Relaxed crystal structures

Na2Mg3F8 (R-3m), relaxed in r2SCAN:
{"group": "R-3m", "cell": {"a": 6.032, "c": 15.408}, "sites": [["Na", "6c", 0, 0, 0.1477], ["Mg", "9e", 0.5, 0, 0], ["F", "6c", 0, 0, 0.3984], ["F", "18h", 0.4846, 0.5154, 0.4032]]}
